Relaxed structures from a DFT study of these cases:
- an S vacancy with added 2 F near the interface of amorphous SiO2 on monolayer MoS2
- an S vacancy near the interface of amorphous SiO2 on monolayer MoS2

They can include metastable forms and reference structures, such as a clean host or a free molecule. Learned potentials proposed many of the starting structures, and made any amorphous part.

A periodic cell (FH8Mo16O86S32Si41, charge +1), relaxed in r2SCAN+rVV10:
184
Lattice="12.6898 0 0 0 10.9897 0 0 0 22.2049" pbc="T T T"
S 2.53 2.729 1.538
S 5.697 2.736 1.549
S 8.864 2.73 1.54
S 12.035 2.722 1.528
S 4.126 5.487 1.547
S 7.275 5.473 1.548
S 10.437 5.486 1.528
S 5.695 8.231 1.548
S 8.866 8.236 1.539
S 12.024 8.24 1.54
S 4.113 10.979 1.549
S 7.275 10.977 1.541
S 10.446 10.971 1.533
S 0.941 5.493 1.569
S 2.547 8.245 1.569
S 0.939 10.98 1.553
Mo 0.938 1.826 3.1
Mo 4.111 1.818 3.103
Mo 7.283 1.816 3.102
Mo 10.452 1.809 3.095
Mo 2.571 4.543 3.108
Mo 11.991 4.545 3.09
Mo 5.7 4.566 3.112
Mo 8.865 4.564 3.098
Mo 4.119 7.312 3.116
Mo 7.287 7.31 3.093
Mo 10.448 7.314 3.098
Mo 0.932 7.374 3.108
Mo 2.534 10.077 3.119
Mo 5.697 10.064 3.108
Mo 8.86 10.058 3.095
Mo 12.028 10.065 3.1
S 0.927 5.485 4.462
S 12.029 2.725 4.641
S 10.434 10.968 4.644
S 0.927 0 4.665
S 4.12 0.002 4.667
S 2.529 2.716 4.67
S 5.702 2.729 4.666
S 8.87 2.728 4.659
S 4.133 5.483 4.677
S 7.289 5.483 4.66
S 10.428 5.485 4.656
S 5.715 8.228 4.658
S 8.86 8.227 4.655
S 2.538 8.253 4.676
S 12.014 8.25 4.668
S 7.283 10.977 4.664
F 0.916 5.49 6.066
O 11.084 1.425 7.124
H 4.561 8.517 7.299
O 4.545 9.474 7.391
H 10.725 0.624 7.523
O 10.945 4.019 7.671
H 10.162 8.336 7.698
O 9.616 9.142 7.705
O 11.057 6.707 7.846
H 11.983 6.958 7.771
O 0.593 2.774 7.915
O 7.135 9.876 7.991
Si 11.652 2.616 8.061
Si 5.598 10.099 8.462
O 5.208 0.667 8.607
Si 10.804 5.303 8.664
Si 8.357 9.092 8.725
O 3.056 2.171 8.837
O 7.942 7.573 9.095
Si 1.508 2.359 9.209
O 9.288 5.336 9.202
O 5.479 3.122 9.425
Si 4.517 1.835 9.477
O 6.574 5.409 9.475
O 11.349 2.281 9.632
O 0.873 0.941 9.748
O 11.969 5.156 9.769
Si 7.987 6.126 9.788
O 5.507 9.354 9.887
O 8.702 9.826 10.116
O 4.007 5.105 10.242
Si 5.5 4.497 10.272
O 1.278 3.483 10.371
O 1.621 6.08 10.433
O 11.148 10.772 10.392
Si 12.096 1.091 10.458
O 3.708 7.629 10.64
Si 0.556 4.892 10.722
Si 3.118 6.194 11.028
Si 9.654 10.709 11.043
O 9.064 1.238 11.123
O 4.37 1.506 11.052
Si 4.498 8.943 11.068
O 3.404 10.11 11.305
O 8.085 6.084 11.402
O 5.834 4.361 11.857
O 12.393 1.488 11.999
O 10.529 5.972 11.995
Si 3.702 0.494 12.118
O 9.095 3.668 12.175
O 0.159 5.009 12.301
O 6.934 2.135 12.406
Si 8.558 2.148 12.37
Si 9.108 5.29 12.365
O 5.406 8.733 12.396
O 0.688 10.091 12.5
O 9.698 10.099 12.549
O 2.325 1.153 12.636
O 3.107 5.986 12.642
O 12.484 7.623 12.748
Si 0.799 0.681 12.88
Si 11.848 6.146 12.915
Si 6.018 3.298 13.057
O 4.735 0.094 13.305
Si 0.651 8.788 13.456
O 7.268 10.333 13.508
Si 5.744 9.831 13.551
O 9.026 1.343 13.717
O 4.61 2.791 13.689
O 2.175 8.246 13.671
Si 8.817 10.709 13.785
O 8.831 5.603 13.915
Si 2.743 6.762 14.019
O 6.836 3.908 14.327
O 0.425 0.894 14.428
O 11.368 6.01 14.459
O 1.556 6.032 14.877
O 4.098 6.861 14.915
O 0.025 9.295 14.878
O 5.498 9.134 14.977
Si 9.861 6.052 15.073
Si 4.013 2.859 15.202
O 2.777 3.867 15.209
O 9.313 10.098 15.178
O 9.279 7.486 15.539
Si 0.231 10.752 15.571
O 3.505 1.413 15.707
Si 6.721 3.681 15.929
Si 4.774 7.989 15.854
Si 1.756 4.846 15.97
O 5.146 3.426 16.225
O 9.875 5.009 16.307
Si 9.207 8.918 16.273
O 7.56 2.365 16.401
O 0.462 3.968 16.448
O 11.697 0.243 16.468
O 1.573 10.73 16.468
O 3.616 8.711 16.729
O 7.315 4.927 16.791
Si 2.625 0.867 16.949
O 5.882 7.418 16.912
O 7.826 9.154 17.116
O 10.49 8.934 17.242
O 2.389 5.48 17.331
Si 8.792 4.926 17.507
O 9.558 1.132 17.6
O 1.851 2.085 17.674
Si 11.12 0.855 17.838
Si 8.312 2.116 17.828
Si 0.566 3.076 17.826
O 3.601 0.118 17.996
Si 6.629 8.431 17.961
Si 3.816 9.507 18.128
O 11.933 2.221 18.178
O 8.896 3.549 18.348
O 9.101 6.172 18.465
O 5.405 9.363 18.539
H 6.7 0.837 18.745
Si 11.11 9.111 18.721
O 12.618 8.511 18.753
Si 2.064 5.277 18.922
O 7.289 1.567 18.955
O 0.919 4.112 19.024
O 11.235 10.715 19.012
O 2.685 8.927 19.132
O 7.356 7.839 19.282
H 3.963 4.193 19.369
O 1.512 6.625 19.594
Si 8.84 7.255 19.636
Si 1.288 8.222 19.599
O 3.412 4.889 19.734
O 10.052 8.343 19.704
O 8.81 6.574 21.105
O 0.962 8.783 21.089
H 8.112 5.933 21.267
H 1.732 9.015 21.615

A periodic cell (FH8Mo16O86S32Si41, charge -3, net moment 2 μB), relaxed in r2SCAN+rVV10:
184
Lattice="12.6898 0 0 0 10.9897 0 0 0 22.2049" pbc="T T T"
S 0.749 0.171 1.248
S 3.945 0.23 1.31
S 7.105 0.212 1.325
S 10.271 0.204 1.312
S 5.514 2.931 1.317
S 2.341 2.965 1.295
S 8.681 2.957 1.32
S 11.814 2.975 1.257
S 0.729 5.735 1.27
S 3.957 5.715 1.262
S 7.101 5.695 1.334
S 10.284 5.702 1.34
S 11.846 8.437 1.316
S 2.357 8.454 1.339
S 5.53 8.467 1.306
S 8.697 8.459 1.324
Mo 0.707 2.019 2.733
Mo 2.331 4.838 2.763
Mo 11.874 10.273 2.848
Mo 3.935 2.041 2.871
Mo 7.105 2.039 2.885
Mo 10.28 2.046 2.861
Mo 5.51 4.769 2.864
Mo 8.697 4.786 2.882
Mo 11.87 4.787 2.863
Mo 0.75 7.53 2.866
Mo 3.954 7.53 2.85
Mo 7.104 7.542 2.867
Mo 10.274 7.534 2.885
Mo 2.349 10.307 2.86
Mo 5.514 10.287 2.878
Mo 8.689 10.281 2.876
F 2.59 2.847 4.233
S 3.91 0.227 4.422
S 7.102 0.205 4.442
S 10.292 0.204 4.406
S 0.772 0.274 4.383
S 11.926 2.949 4.383
S 5.507 2.954 4.431
S 8.707 2.952 4.437
S 0.788 5.663 4.41
S 3.893 5.668 4.39
S 7.094 5.701 4.424
S 10.289 5.695 4.439
S 5.517 8.443 4.423
S 8.682 8.45 4.433
S 2.357 8.457 4.407
S 11.873 8.456 4.437
O 10.807 1.719 7.038
O 4.996 10.074 7.042
H 10.872 0.76 7.079
H 4.004 10.196 7.052
S 1.938 10.352 7.321
H 10.192 8.168 7.609
O 9.515 8.866 7.558
O 11.446 4.135 7.709
O 0.679 2.2 7.755
H 12.203 7.072 7.798
Si 11.802 2.563 8.009
O 11.303 6.776 7.968
Si 1.704 1.067 8.432
O 7.239 9.827 8.354
Si 5.662 10.135 8.496
O 3.141 1.837 8.749
Si 11.121 5.338 8.742
Si 8.519 8.971 8.822
O 5.48 0.606 9.191
O 9.566 5.328 9.228
O 8.036 7.492 9.315
O 5.247 3.224 9.484
O 6.922 5.093 9.511
O 5.017 9.007 9.487
Si 4.484 1.805 9.617
O 11.426 2.315 9.562
Si 8.221 5.994 9.841
O 1.054 0.75 9.895
O 12.131 5.288 9.991
O 9.225 9.683 10.078
Si 5.662 4.512 10.343
O 4.509 5.627 10.395
O 1.937 5.417 10.517
O 11.447 0.097 10.553
Si 12.481 1.533 10.586
O 0.741 3.062 10.738
Si 0.587 4.606 10.925
O 3.181 7.728 10.938
Si 4.267 8.914 10.897
Si 9.991 10.735 11.024
O 9.047 1.099 11.142
O 4.271 1.709 11.237
Si 3.198 6.136 11.17
O 3.437 10.255 11.222
O 8.223 5.935 11.469
O 5.9 4.236 11.945
O 10.621 5.804 12.142
O 5.408 8.72 12.069
Si 3.751 0.521 12.187
O 12.497 1.474 12.264
O 9.141 3.512 12.272
Si 8.578 1.99 12.39
O 6.951 1.996 12.465
O 0.314 5.04 12.51
Si 9.194 5.127 12.454
O 9.94 10.051 12.537
O 0.803 10.026 12.691
O 3.194 5.867 12.79
O 2.433 1.048 12.934
O 12.474 7.61 12.883
Si 11.921 6.1 13.043
Si 0.879 0.623 13.058
Si 6.052 3.159 13.127
Si 5.849 9.676 13.306
O 7.402 10.104 13.266
O 4.873 10.975 13.26
Si 0.7 8.719 13.601
O 9.025 1.185 13.748
Si 8.914 10.542 13.681
O 4.656 2.672 13.819
O 2.194 8.106 13.839
O 8.881 5.459 13.999
Si 2.781 6.629 14.15
O 6.893 3.734 14.415
O 0.523 0.807 14.628
O 11.408 5.996 14.593
O 5.679 8.853 14.69
O 0.083 9.199 15.047
O 1.624 5.905 15.061
O 4.133 6.73 15.051
O 9.31 9.919 15.112
Si 9.891 5.943 15.155
Si 4.06 2.717 15.329
O 2.833 3.735 15.385
O 9.236 7.335 15.66
Si 0.273 10.66 15.727
Si 4.915 7.942 15.768
O 3.537 1.281 15.859
Si 6.776 3.529 16.015
Si 1.826 4.724 16.149
O 5.211 3.275 16.334
Si 9.2 8.825 16.278
O 9.928 4.859 16.359
O 7.617 2.228 16.533
O 11.692 0.167 16.56
O 0.511 3.868 16.619
O 3.853 8.877 16.563
O 1.563 10.641 16.704
O 7.369 4.792 16.857
O 5.975 7.384 16.881
Si 2.656 0.77 17.119
O 7.843 9.143 17.131
O 10.481 8.882 17.245
O 2.45 5.336 17.529
Si 8.849 4.806 17.56
O 9.598 1.008 17.804
O 1.908 2.006 17.836
Si 11.17 0.734 17.966
Si 8.357 2.01 17.962
Si 0.611 2.971 17.994
Si 6.682 8.373 17.979
Si 3.894 9.409 18.097
O 3.619 0.012 18.168
O 11.984 2.095 18.322
O 8.972 3.45 18.43
O 9.175 6.079 18.466
O 12.662 8.35 18.58
O 5.434 9.214 18.609
Si 11.165 8.969 18.702
O 2.737 8.619 18.899
O 7.255 1.443 18.994
Si 2.071 5.172 19.114
O 11.323 10.552 19.086
O 0.926 4.003 19.201
O 7.434 7.758 19.27
Si 1.304 8.125 19.502
O 1.445 6.528 19.716
Si 8.893 7.138 19.651
O 10.141 8.19 19.698
H 7.478 1.286 19.914
O 3.428 4.77 19.888
H 3.477 4.89 20.843
O 0.953 8.938 20.838
O 8.829 6.414 21.07
H 7.999 6.192 21.513
H 1.536 8.879 21.612

A periodic cell (FH8Mo16O86S32Si41, charge -2, net moment 1 μB), relaxed in r2SCAN+rVV10:
184
Lattice="12.6898 0 0 0 10.9897 0 0 0 22.2049" pbc="T T T"
S 3.945 5.741 1.31
S 0.685 5.756 1.32
S 0.706 0.231 1.365
S 3.916 0.232 1.372
S 7.081 0.219 1.411
S 10.244 0.215 1.411
S 5.485 2.927 1.395
S 8.666 2.949 1.419
S 11.838 2.939 1.39
S 2.315 2.979 1.368
S 7.082 5.688 1.406
S 10.257 5.698 1.417
S 2.324 8.473 1.401
S 5.509 8.477 1.373
S 8.671 8.468 1.402
S 11.812 8.47 1.395
Mo 2.31 4.877 2.797
Mo 0.749 2.033 2.917
Mo 3.882 2.035 2.926
Mo 5.472 4.776 2.93
Mo 11.856 4.787 2.94
Mo 0.718 7.548 2.929
Mo 3.926 7.546 2.912
Mo 7.077 7.542 2.936
Mo 2.309 10.323 2.927
Mo 7.069 2.041 2.975
Mo 10.261 2.041 2.973
Mo 8.671 4.784 2.966
Mo 10.248 7.538 2.96
Mo 5.484 10.289 2.952
Mo 8.658 10.283 2.967
Mo 11.843 10.292 2.955
F 2.323 2.699 4.234
S 3.857 5.678 4.448
S 0.749 0.242 4.504
S 3.879 0.233 4.491
S 7.062 0.205 4.528
S 10.25 0.2 4.515
S 5.438 2.96 4.501
S 8.669 2.956 4.53
S 11.893 2.963 4.487
S 0.778 5.678 4.466
S 7.057 5.702 4.496
S 10.269 5.697 4.517
S 5.488 8.443 4.492
S 8.65 8.442 4.511
S 2.326 8.47 4.473
S 11.844 8.453 4.517
O 10.833 1.706 7.026
O 4.973 10.043 7.029
H 3.985 10.165 7.061
H 10.727 0.784 7.282
S 1.905 10.368 7.257
O 9.549 8.86 7.537
H 10.229 8.165 7.614
O 0.697 2.233 7.709
O 11.454 4.149 7.674
Si 11.816 2.584 7.99
O 11.34 6.785 7.983
H 12.232 7.147 8.012
O 7.25 9.799 8.275
Si 1.709 1.095 8.392
Si 5.68 10.116 8.47
O 3.169 1.813 8.686
Si 11.12 5.336 8.733
Si 8.533 8.97 8.792
O 5.507 0.597 9.14
O 9.557 5.315 9.183
O 8.065 7.496 9.301
O 5.27 3.214 9.422
O 11.441 2.321 9.533
O 6.913 5.116 9.471
O 5.051 8.996 9.475
Si 4.51 1.797 9.569
O 1.06 0.748 9.838
Si 8.224 5.99 9.819
O 12.112 5.256 9.988
O 9.213 9.724 10.033
Si 5.657 4.509 10.292
O 4.477 5.595 10.328
O 11.454 0.098 10.504
O 1.907 5.436 10.505
Si 12.494 1.527 10.559
O 0.761 3.049 10.705
Si 0.583 4.591 10.921
O 3.201 7.722 10.901
Si 4.289 8.905 10.882
Si 9.998 10.752 10.994
O 9.073 1.125 11.118
Si 3.195 6.129 11.135
O 4.284 1.706 11.182
O 3.459 10.253 11.18
O 8.231 5.915 11.445
O 5.893 4.237 11.891
Si 3.77 0.523 12.145
O 10.626 5.84 12.133
O 5.418 8.712 12.061
O 12.512 1.456 12.229
O 9.18 3.521 12.268
O 6.976 2.019 12.442
Si 8.602 2.005 12.376
Si 9.212 5.137 12.446
O 0.297 5.001 12.505
O 9.946 10.055 12.497
O 0.826 10.017 12.654
O 3.214 5.86 12.753
O 2.449 1.049 12.885
O 12.526 7.589 12.856
Si 0.899 0.613 13.026
Si 11.934 6.097 13.037
Si 6.062 3.179 13.088
O 7.415 10.1 13.249
O 4.893 10.987 13.216
Si 5.859 9.682 13.29
Si 0.74 8.71 13.569
O 9.043 1.183 13.725
Si 8.928 10.541 13.653
O 4.671 2.675 13.776
O 2.241 8.113 13.801
O 8.897 5.466 13.992
Si 2.811 6.629 14.113
O 6.886 3.788 14.368
O 0.548 0.796 14.596
O 11.419 6.01 14.586
O 5.667 8.883 14.683
O 1.641 5.913 15.014
O 4.161 6.723 15.017
O 0.121 9.184 15.015
O 9.34 9.913 15.077
Si 9.902 5.951 15.152
Si 4.075 2.725 15.287
O 2.838 3.732 15.333
O 9.234 7.336 15.662
Si 4.922 7.941 15.748
Si 0.31 10.644 15.694
O 3.564 1.287 15.824
Si 6.781 3.561 15.967
Si 1.836 4.724 16.095
O 5.219 3.299 16.292
Si 9.212 8.835 16.254
O 7.626 2.247 16.448
O 9.945 4.879 16.368
O 11.733 0.142 16.536
O 0.52 3.87 16.569
O 3.846 8.842 16.566
O 1.605 10.63 16.664
O 7.381 4.803 16.835
O 5.999 7.392 16.85
Si 2.682 0.773 17.08
O 7.856 9.171 17.104
O 10.492 8.882 17.227
O 2.461 5.336 17.476
Si 8.853 4.791 17.556
O 9.612 0.995 17.711
O 1.913 2.001 17.792
Si 11.182 0.735 17.916
Si 8.358 1.982 17.87
Si 0.618 2.97 17.94
Si 6.7 8.385 17.943
O 3.646 0.021 18.134
Si 3.908 9.414 18.082
O 11.986 2.101 18.273
O 8.958 3.411 18.391
O 9.175 6.013 18.534
O 12.68 8.382 18.576
O 5.451 9.215 18.589
Si 11.176 8.985 18.679
O 7.25 1.374 18.877
O 2.753 8.656 18.926
Si 2.079 5.171 19.055
O 11.311 10.57 19.063
O 0.934 4.003 19.15
O 7.46 7.765 19.229
Si 1.318 8.129 19.489
Si 8.909 7.15 19.644
H 7.514 1.021 19.728
O 1.462 6.528 19.671
O 10.164 8.19 19.68
O 3.434 4.766 19.839
H 3.472 4.91 20.789
O 0.955 8.887 20.864
O 8.819 6.544 21.128
H 7.996 6.152 21.438
H 1.576 8.841 21.605

A periodic cell (FH8Mo16O86S32Si41, charge -4, net moment 1 μB), relaxed in r2SCAN+rVV10:
184
Lattice="12.6898 0 0 0 10.9897 0 0 0 22.2049" pbc="T T T"
S 11.839 2.97 1.145
S 0.783 0.142 1.151
S 3.976 0.223 1.243
S 7.13 0.191 1.24
S 10.304 0.181 1.216
S 2.4 2.95 1.219
S 5.554 2.924 1.246
S 8.715 2.952 1.219
S 0.792 5.706 1.224
S 5.549 8.448 1.242
S 8.726 8.435 1.244
S 11.89 8.4 1.248
S 3.936 5.649 1.258
S 7.126 5.697 1.255
S 10.318 5.695 1.258
S 2.384 8.426 1.277
Mo 0.737 2.016 2.595
Mo 3.989 2.042 2.813
Mo 7.159 2.023 2.794
Mo 10.313 2.035 2.752
Mo 2.279 4.744 2.795
Mo 5.578 4.747 2.8
Mo 8.725 4.781 2.795
Mo 11.897 4.766 2.777
Mo 0.786 7.499 2.817
Mo 3.978 7.52 2.792
Mo 7.134 7.531 2.8
Mo 10.306 7.518 2.811
Mo 2.368 10.296 2.78
Mo 5.539 10.278 2.808
Mo 8.722 10.266 2.785
Mo 11.904 10.254 2.753
F 2.868 3.129 4.247
S 10.329 0.198 4.305
S 0.804 0.303 4.278
S 8.761 2.942 4.343
S 11.984 2.921 4.282
S 3.93 5.659 4.315
S 2.387 8.451 4.344
S 3.922 0.225 4.357
S 7.143 0.193 4.355
S 5.591 2.927 4.353
S 0.76 5.646 4.403
S 7.14 5.692 4.359
S 10.319 5.674 4.355
S 5.546 8.438 4.359
S 8.718 8.444 4.355
S 11.903 8.449 4.364
H 11.081 0.775 6.82
H 4.035 10.241 7.042
O 10.82 1.67 7.054
O 5.026 10.116 7.061
H 11.963 6.772 7.245
S 1.971 10.362 7.384
H 10.167 8.172 7.62
O 9.495 8.875 7.593
O 11.409 4.096 7.731
O 0.676 2.192 7.801
O 11.239 6.719 7.879
Si 11.792 2.529 8.024
O 7.234 9.857 8.433
Si 1.707 1.063 8.478
Si 5.652 10.157 8.527
Si 11.09 5.324 8.726
O 3.125 1.869 8.819
Si 8.512 8.983 8.861
O 5.459 0.612 9.255
O 9.553 5.339 9.276
O 8.013 7.504 9.345
O 6.904 5.1 9.548
O 4.986 9.019 9.501
O 11.405 2.299 9.583
O 5.244 3.227 9.552
Si 4.468 1.815 9.675
Si 8.202 6.007 9.865
O 1.051 0.766 9.951
O 12.11 5.319 9.974
O 9.236 9.665 10.129
Si 5.655 4.522 10.396
O 1.926 5.436 10.522
O 4.501 5.635 10.454
O 11.446 0.103 10.622
Si 12.47 1.549 10.617
O 0.707 3.092 10.753
Si 0.562 4.64 10.913
Si 4.253 8.928 10.916
O 3.171 7.74 10.982
Si 9.987 10.732 11.067
O 9.031 1.091 11.176
Si 3.176 6.147 11.201
O 4.259 1.717 11.3
O 3.421 10.263 11.268
O 8.193 5.953 11.495
O 5.899 4.249 12.002
O 10.595 5.806 12.145
O 5.41 8.739 12.077
Si 3.736 0.523 12.238
O 12.497 1.51 12.301
O 9.112 3.518 12.285
Si 8.559 1.992 12.414
O 6.932 1.993 12.491
O 0.3 5.086 12.5
Si 9.167 5.134 12.463
O 9.931 10.058 12.588
O 0.782 10.046 12.73
O 3.151 5.871 12.821
O 12.423 7.645 12.897
O 2.422 1.048 12.996
Si 11.893 6.124 13.038
Si 0.86 0.642 13.097
Si 6.044 3.155 13.17
Si 5.843 9.674 13.329
O 7.391 10.12 13.299
O 4.856 10.967 13.312
Si 0.659 8.735 13.632
Si 8.901 10.556 13.723
O 9.01 1.201 13.78
O 4.645 2.678 13.866
O 2.142 8.099 13.878
O 8.856 5.472 14.007
Si 2.741 6.626 14.186
O 6.898 3.7 14.462
O 11.392 6.003 14.589
O 0.484 0.822 14.665
O 5.69 8.817 14.695
O 1.6 5.896 15.109
O 4.101 6.734 15.076
O 0.042 9.216 15.078
Si 9.876 5.953 15.154
O 9.285 9.942 15.161
Si 4.05 2.719 15.377
O 2.823 3.737 15.438
O 9.237 7.353 15.653
Si 4.905 7.937 15.785
Si 0.239 10.673 15.764
O 3.528 1.281 15.903
Si 6.772 3.517 16.065
Si 1.814 4.722 16.207
O 9.915 4.851 16.338
Si 9.178 8.827 16.31
O 5.205 3.274 16.378
O 11.667 0.178 16.611
O 7.607 2.228 16.617
O 3.86 8.906 16.558
O 0.501 3.862 16.676
O 1.542 10.647 16.726
O 7.363 4.797 16.879
O 5.947 7.368 16.907
O 7.81 9.124 17.15
Si 2.64 0.766 17.157
O 10.445 8.889 17.291
Si 8.855 4.833 17.558
O 2.438 5.335 17.582
O 9.588 1.031 17.882
O 1.902 2.002 17.879
Si 11.157 0.733 18.029
Si 8.363 2.052 18.047
Si 6.659 8.352 18.012
Si 0.607 2.967 18.054
Si 3.875 9.395 18.109
O 3.596 10.986 18.201
O 11.984 2.087 18.382
O 9.192 6.155 18.381
O 8.999 3.5 18.457
O 12.624 8.331 18.602
O 5.408 9.194 18.633
Si 11.133 8.959 18.75
O 2.707 8.577 18.86
O 7.273 1.529 19.111
O 11.307 10.54 19.133
Si 2.063 5.175 19.175
O 0.926 3.997 19.256
O 7.416 7.746 19.3
Si 1.28 8.121 19.513
Si 8.876 7.106 19.653
O 10.103 8.185 19.745
O 1.41 6.528 19.752
O 3.424 4.794 19.942
H 7.468 1.483 20.05
O 0.965 8.991 20.815
H 3.476 4.871 20.904
O 8.798 6.172 20.931
H 8.112 6.196 21.619
H 1.524 8.919 21.61

A periodic cell (FH8Mo16O86S32Si41, charge -3), relaxed in r2SCAN+rVV10:
184
Lattice="12.6898 0 0 0 10.9897 0 0 0 22.2049" pbc="T T T"
S 0.758 0.145 1.214
S 11.816 2.976 1.21
S 7.106 0.215 1.322
S 10.279 0.189 1.289
S 3.95 0.257 1.33
S 5.513 2.944 1.325
S 2.366 2.962 1.283
S 8.688 2.962 1.296
S 0.823 5.687 1.333
S 3.919 5.694 1.332
S 7.108 5.706 1.329
S 10.311 5.699 1.327
S 11.884 8.401 1.32
S 5.532 8.481 1.325
S 8.712 8.454 1.321
S 2.372 8.443 1.351
Mo 0.718 2.016 2.654
Mo 10.291 2.043 2.826
Mo 11.892 4.761 2.846
Mo 11.887 10.263 2.824
Mo 7.13 2.047 2.874
Mo 3.917 2.092 2.889
Mo 2.382 4.729 2.896
Mo 5.53 4.787 2.873
Mo 8.715 4.784 2.866
Mo 0.789 7.511 2.893
Mo 3.964 7.547 2.881
Mo 7.121 7.548 2.869
Mo 10.296 7.524 2.88
Mo 2.34 10.312 2.852
Mo 5.523 10.314 2.891
Mo 8.7 10.281 2.865
S 11.969 2.921 4.349
F 2.772 3.177 4.339
S 7.123 0.22 4.441
S 10.31 0.207 4.381
S 0.779 0.309 4.352
S 3.886 0.263 4.428
S 5.541 2.961 4.427
S 8.739 2.954 4.421
S 0.785 5.637 4.444
S 3.949 5.706 4.429
S 7.125 5.706 4.424
S 10.314 5.68 4.424
S 2.367 8.479 4.43
S 5.543 8.469 4.434
S 8.706 8.452 4.427
S 11.892 8.455 4.434
H 10.881 0.779 7.048
O 10.805 1.738 7.025
O 4.987 10.089 7.039
H 3.995 10.213 7.047
S 1.928 10.37 7.309
H 10.18 8.167 7.608
O 9.497 8.859 7.553
O 11.443 4.148 7.712
O 0.675 2.215 7.756
H 12.199 7.093 7.811
Si 11.796 2.575 8.006
O 11.301 6.789 7.975
Si 1.696 1.077 8.43
O 7.226 9.826 8.356
Si 5.651 10.14 8.494
Si 11.122 5.351 8.746
O 3.134 1.842 8.754
Si 8.506 8.969 8.821
O 5.472 0.608 9.196
O 9.568 5.338 9.236
O 8.021 7.492 9.318
O 5.238 3.227 9.491
O 6.927 5.084 9.518
O 4.998 9.01 9.479
Si 4.476 1.808 9.621
O 11.416 2.318 9.556
Si 8.218 5.996 9.846
O 1.043 0.753 9.889
O 12.137 5.301 9.991
O 9.218 9.68 10.074
Si 5.662 4.513 10.349
O 4.518 5.638 10.402
O 11.436 0.099 10.547
O 1.946 5.404 10.516
Si 12.47 1.535 10.582
O 0.728 3.063 10.736
Si 0.588 4.608 10.924
O 3.171 7.728 10.937
Si 4.255 8.914 10.892
Si 9.982 10.733 11.02
O 9.035 1.095 11.14
O 4.263 1.709 11.241
Si 3.199 6.136 11.171
O 3.426 10.255 11.221
O 8.22 5.939 11.475
O 5.895 4.234 11.951
O 10.619 5.787 12.143
O 5.402 8.721 12.06
Si 3.742 0.519 12.188
O 12.487 1.472 12.26
O 9.126 3.507 12.269
Si 8.567 1.984 12.389
O 6.941 1.989 12.467
O 0.319 5.045 12.509
Si 9.187 5.12 12.455
O 9.934 10.048 12.533
O 0.791 10.024 12.688
O 3.192 5.869 12.791
O 2.423 1.044 12.935
O 12.459 7.609 12.884
Si 11.916 6.095 13.043
Si 0.868 0.621 13.055
Si 6.045 3.153 13.131
Si 5.843 9.672 13.3
O 7.395 10.101 13.26
O 4.863 10.97 13.26
Si 0.688 8.718 13.6
O 9.018 1.18 13.746
Si 8.908 10.536 13.677
O 4.648 2.667 13.822
O 2.181 8.103 13.837
O 8.876 5.451 14.001
Si 2.772 6.628 14.15
O 6.886 3.726 14.418
O 0.511 0.806 14.625
O 11.405 5.987 14.593
O 5.676 8.843 14.681
O 0.072 9.199 15.046
O 1.614 5.902 15.058
O 4.121 6.731 15.055
O 9.304 9.911 15.108
Si 9.887 5.935 15.156
Si 4.051 2.714 15.332
O 2.825 3.733 15.385
O 9.234 7.327 15.659
Si 0.26 10.66 15.724
Si 4.909 7.942 15.765
O 3.527 1.278 15.863
Si 6.768 3.523 16.018
Si 1.816 4.72 16.146
O 5.203 3.271 16.337
Si 9.198 8.818 16.276
O 9.923 4.851 16.359
O 7.607 2.221 16.539
O 11.676 0.168 16.553
O 0.501 3.864 16.614
O 3.853 8.887 16.555
O 1.549 10.641 16.705
O 7.362 4.786 16.858
O 5.968 7.384 16.879
Si 2.643 0.769 17.121
O 7.842 9.137 17.13
O 10.481 8.877 17.24
O 2.437 5.333 17.527
Si 8.843 4.8 17.56
O 9.585 0.999 17.812
O 1.895 2.005 17.838
Si 11.159 0.729 17.963
Si 8.348 2.006 17.968
Si 0.596 2.968 17.99
Si 6.678 8.371 17.977
Si 3.89 9.409 18.093
O 3.605 0.01 18.171
O 11.969 2.092 18.317
O 8.966 3.446 18.432
O 9.169 6.075 18.462
O 12.659 8.341 18.584
O 5.431 9.215 18.605
Si 11.163 8.963 18.699
O 2.736 8.608 18.889
O 7.244 1.444 19.003
Si 2.06 5.161 19.11
O 11.323 10.546 19.081
O 0.904 4.003 19.197
O 7.428 7.754 19.268
Si 1.305 8.116 19.5
Si 8.887 7.134 19.648
O 1.446 6.52 19.719
O 10.134 8.187 19.693
H 7.469 1.282 19.921
O 3.417 4.74 19.874
H 3.435 4.751 20.837
O 0.963 8.932 20.837
O 8.826 6.406 21.065
H 7.999 6.195 21.516
H 1.548 8.873 21.609
